Relaxed structures from a DFT study of atomic O adsorbed on amorphous SiO2 with 2.1 OSiMe3 and 2.1 OH per nm²

They can include metastable forms and reference structures, such as a clean host or a free molecule. Learned potentials proposed many of the starting structures, and made any amorphous part.

A slab (C9H36O61Si32), relaxed in r2SCAN+rVV10 with the first 34 atoms held:
138
Lattice="12.0481 0 0 -0.1842 12.0409 0 0 0 31" pbc="T T F"
H 6.495 8.504 5
H 1.397 2.37 5.221
H 5.891 4.253 5.189
H 11.44 11.547 5.236
O 0.269 11.591 5.618
O 0.771 2.226 5.933
O 8.161 3.645 6.092
H 10.633 4.226 6.212
Si 6.606 3.958 6.436
Si 6.571 8.685 6.449
Si 0.771 0.764 6.654
O 7.192 10.182 6.744
H 2.94 4.14 6.884
Si 9.444 3.98 7.027
O 5.941 2.668 7.147
O 7.549 7.546 7.092
O 5.076 8.57 7.086
O 2.237 0.405 7.21
O 6.488 5.182 7.481
O 9.145 0.083 7.704
O 11.695 0.874 7.784
O 9.067 5.368 7.81
O 3.884 10.753 7.875
O 9.703 2.679 7.951
Si 7.654 6.183 7.968
Si 7.948 10.878 8
Si 3.326 0.06 8.346
Si 10.2 1.178 8.301
Si 4.285 9.267 8.312
O 8.806 9.659 8.647
O 2.967 8.441 8.835
O 6.863 11.426 9.101
O 5.329 9.28 9.562
O 2.308 11.819 9.685
Si 3.013 4.295 8.331
O 3.021 5.891 8.451
O 4.474 1.162 8.661
Si 5.364 2.514 8.666
O 4.381 3.742 8.991
O 1.802 3.601 9.16
O 7.324 6.431 9.533
Si 2.857 7.017 9.566
O 6.535 2.622 9.798
O 10.335 1.089 9.906
Si 9.203 9.47 10.211
O 1.413 6.788 10.264
O 10.687 10.01 10.47
O 11.733 3.251 10.566
O 4.144 7.02 10.568
Si 1.3 3.314 10.677
O 9.006 7.963 10.723
Si 7.102 11.477 10.7
O 9.044 3.162 10.798
Si 10.455 2.343 10.938
Si 4.966 8.394 10.909
Si 7.603 2.434 11.005
Si 7.665 7.075 10.971
Si 2.012 0.29 11.14
O 7.929 0.854 11.07
O 8.184 10.359 11.103
O 1.976 1.926 11.222
O 0.323 11.823 11.365
O 6.41 7.989 11.5
O 1.682 4.583 11.646
Si 1.159 6.134 11.731
O 5.849 11.264 11.7
O 3.956 9.241 11.843
Si 11.418 10.601 11.784
O 7.957 6.016 12.143
O 11.689 6.189 12.297
O 0.254 9.358 12.315
O 2.761 11.618 12.266
O 10.725 1.81 12.432
O 7.094 2.774 12.51
O 1.946 7.18 12.713
O 10.325 11.225 12.832
Si 3.357 10.262 12.948
Si 1.15 8.474 13.341
H 7.972 10.289 13.337
Si 5.944 11.225 13.346
Si 10.278 0.678 13.493
Si 8.282 6.307 13.729
O 8.725 1.001 13.836
Si 7.333 1.829 13.83
Si 11.234 6.57 13.841
O 9.715 7.08 13.798
O 7.148 10.251 13.84
O 6.19 0.696 13.879
O 2.27 9.5 13.882
O 4.568 10.645 13.934
H 1.977 3.675 14.14
H 4.513 3.877 14.066
H 7.023 8.144 14.169
O 7.131 7.216 14.412
O 0.106 7.823 14.386
H 0.725 2.497 14.569
O 8.52 4.96 14.55
H 7.908 4.221 14.686
H 5.404 5.285 14.669
O 11.141 0.761 14.833
O 11.486 5.306 14.782
C 1.407 3.249 14.968
C 4.839 4.399 14.97
O 7.153 2.759 15.13
H 3.944 4.746 15.491
H 2.111 2.746 15.634
H 9.553 10.162 15.703
H 4.419 1.28 15.824
Si 0.46 4.57 15.842
H 11.284 9.836 15.776
H 2.182 6.348 15.86
Si 5.85 3.29 16.063
C 10.468 10.373 16.264
Si 10.974 0.162 16.385
C 1.545 5.87 16.609
H 1.374 0.147 16.701
C 4.889 1.813 16.652
H 8.576 0.632 16.781
H 9.56 2.086 16.989
O 11.578 3.847 16.983
H 9.764 4.859 16.968
H 7.176 5.085 17.106
H 0.955 6.661 17.077
C 9.52 1.012 17.179
H 5.534 1.107 17.181
C 0.518 0.518 17.269
H 4.103 2.125 17.345
H 10.34 9.941 17.26
H 0.637 1.593 17.419
H 2.193 5.434 17.373
C 6.613 4.223 17.473
C 10.558 4.57 17.662
H 7.294 3.586 18.042
H 10.957 5.47 18.144
H 0.532 0.034 18.248
H 5.845 4.592 18.156
H 9.514 0.855 18.261
H 10.141 3.924 18.435

A slab (C9H36O60Si32), relaxed in r2SCAN+rVV10 with the first 34 atoms held:
137
Lattice="12.0481 0 0 -0.1842 12.0409 0 0 0 31" pbc="T T F"
H 6.495 8.504 5
H 1.397 2.37 5.221
H 5.891 4.253 5.189
H 11.44 11.547 5.236
O 0.269 11.591 5.618
O 0.771 2.226 5.933
O 8.161 3.645 6.092
H 10.633 4.226 6.212
Si 6.606 3.958 6.436
Si 6.571 8.685 6.449
Si 0.771 0.764 6.654
O 7.192 10.182 6.744
H 2.94 4.14 6.884
Si 9.444 3.98 7.027
O 5.941 2.668 7.147
O 7.549 7.546 7.092
O 5.076 8.57 7.086
O 2.237 0.405 7.21
O 6.488 5.182 7.481
O 9.145 0.083 7.704
O 11.695 0.874 7.784
O 9.067 5.368 7.81
O 3.884 10.753 7.875
O 9.703 2.679 7.951
Si 7.654 6.183 7.968
Si 7.948 10.878 8
Si 3.326 0.06 8.346
Si 10.2 1.178 8.301
Si 4.285 9.267 8.312
O 8.806 9.659 8.647
O 2.967 8.441 8.835
O 6.863 11.426 9.101
O 5.329 9.28 9.562
O 2.308 11.819 9.685
Si 3.016 4.297 8.331
O 3.024 5.893 8.453
O 4.473 1.162 8.66
Si 5.365 2.513 8.666
O 4.384 3.743 8.991
O 1.806 3.605 9.163
O 7.319 6.438 9.529
Si 2.856 7.018 9.57
O 6.538 2.611 9.797
O 10.338 1.093 9.907
Si 9.203 9.472 10.21
O 1.414 6.781 10.273
O 10.683 10.021 10.469
O 11.739 3.255 10.567
O 4.143 7.023 10.572
Si 1.306 3.318 10.681
O 9.011 7.963 10.721
Si 7.102 11.477 10.701
O 9.044 3.163 10.791
Si 10.458 2.35 10.937
Si 4.968 8.395 10.91
Si 7.607 2.429 11.004
Si 7.668 7.078 10.966
Si 2.011 0.295 11.138
O 7.938 0.849 11.079
O 8.177 10.352 11.103
O 1.982 1.928 11.221
O 0.319 11.837 11.364
O 6.412 7.986 11.505
O 1.694 4.58 11.654
Si 1.167 6.128 11.745
O 5.847 11.267 11.698
O 3.963 9.244 11.846
Si 11.409 10.619 11.782
O 7.966 6.005 12.12
O 11.699 6.167 12.321
O 0.244 9.379 12.321
O 2.759 11.621 12.264
O 10.721 1.826 12.435
O 7.094 2.772 12.505
O 1.942 7.195 12.713
O 10.308 11.247 12.822
Si 3.36 10.269 12.945
Si 1.143 8.487 13.338
H 7.963 10.253 13.331
Si 5.948 11.224 13.344
Si 10.284 0.698 13.502
H 4.277 3.401 13.744
Si 8.308 6.239 13.709
Si 7.332 1.847 13.838
O 9.715 7.057 13.796
O 7.141 10.238 13.838
O 6.211 0.692 13.88
O 8.745 1.054 13.891
H 5.246 4.875 13.892
Si 11.245 6.565 13.858
O 2.27 9.508 13.877
O 4.565 10.658 13.934
H 6.985 8.001 14.217
O 8.599 4.853 14.445
O 7.132 7.074 14.444
O 0.093 7.846 14.383
C 4.652 4.146 14.451
H 7.947 4.193 14.729
O 11.183 0.749 14.824
O 11.535 5.33 14.82
H 3.789 4.682 14.856
O 7.082 2.786 15.126
H 10.524 9.674 15.217
H 0.471 2.631 15.698
Si 5.65 3.374 15.819
H 1.881 3.685 15.793
H 9.067 10.515 15.764
H 1.277 10.951 15.753
H 4.438 1.217 15.878
C 10.115 10.312 16.003
Si 11.083 11.887 16.229
C 0.939 3.424 16.284
Si 11.872 4.908 16.386
H 1.584 0.442 16.623
C 4.758 1.954 16.616
H 6.673 5.494 16.572
C 0.833 11.552 16.55
H 9.73 3.728 16.742
H 1.624 6.584 16.709
H 10.127 9.733 16.931
H 3.867 2.316 17.137
C 6.2 4.638 17.06
C 10.266 4.534 17.246
H 9.616 5.412 17.236
C 0.696 6.326 17.225
H 0.074 7.223 17.248
H 5.39 1.447 17.349
H 1.177 3.027 17.274
H 9.474 1.124 17.351
H 0.966 11.004 17.486
C 10.504 0.85 17.597
H 5.342 5.014 17.623
H 11.057 1.771 17.784
H 6.91 4.212 17.772
H 10.427 4.243 18.287
H 0.948 6.066 18.257
H 10.482 0.276 18.527
